Orthorhombic Cs2PbSb2 from first principles

Cs2PbSb2 was derived from Cs2SnSb2 (Ibam; itself a constructed crystal) by replacing Sn by Pb.

We optimised the atoms and lattice with plane-wave HSE06 in our DFT code, keeping the symmetry. We then ran the hybrid DSH (our DFT code) on the result. For comparison we relaxed it with r2SCAN (our DFT code) and the machine-learned potential PET-OMAD-S.

Computing times, on virtual CPUs of a shared AMD EPYC server
Method | k-points | One run
HSE06 (our DFT code) | 3×3×3 | 53 s on 2 CPUs
r2SCAN (our DFT code) | 5×5×5 | 2 min on 1 CPU
DSH (our DFT code) | 3×3×3 | 92 s on 2 CPUs
PET-OMAD-S | n/a | under 1 s on 1 CPU
One run is the wall time to compute the 10-atom cell from scratch, at fixed geometry with those k-points, plus any analysis of its bands, orbitals and charges, which differs between methods. One run of DSH (our DFT code) leaves out the run for its permittivity. Semilocal runs correct the energies, forces and stresses of HSE06 (our DFT code) for a coarse k-mesh, and a single run's time leaves them out.

Spin-orbit coupling is left out of the properties listed below, though the crystal holds Pb and Sb. DSH is the doubly screened hybrid on PBE, with full exact exchange at short range, a share 1/ε∞ at long range, and a range that follows from the valence electrons' density. By the cell's electronic permittivity in r2SCAN, 1/ε∞ is 13.5%.

Property | Method and value
Band gap (eV) | HSE06 gives 0.91, r2SCAN gives 0.50, DSH gives 1.19
Formation energy (eV/atom) | HSE06 gives −0.360, r2SCAN gives −0.446, PET-OMAD-S gives −0.302
Volume per atom (Å³) | HSE06 gives 49.67, r2SCAN gives 49.65, PET-OMAD-S gives 47.03
Harmonic-mean electron mass (m_e) | r2SCAN gives 1.220
Harmonic-mean hole mass (m_e) | r2SCAN gives 0.90

In HSE06 the gap is indirect. Local-orbital LDA in the program CP2K disagrees on the band gap, giving 0.20 eV.

At 0 K, HSE06 finds no imaginary vibration at the zone centre, though local-orbital LDA in the program CP2K finds almost no stiffness against one strain.

The crystal is orthorhombic, Ibam (No. 72), with a = 8.201 Å, b = 15.708 Å, c = 7.711 Å. Its sites are Pb 4a (0, 0, 1/4); Sb 8j (0.322, 0.3955, 0); Cs 8j (0.327, 0.1405, 0).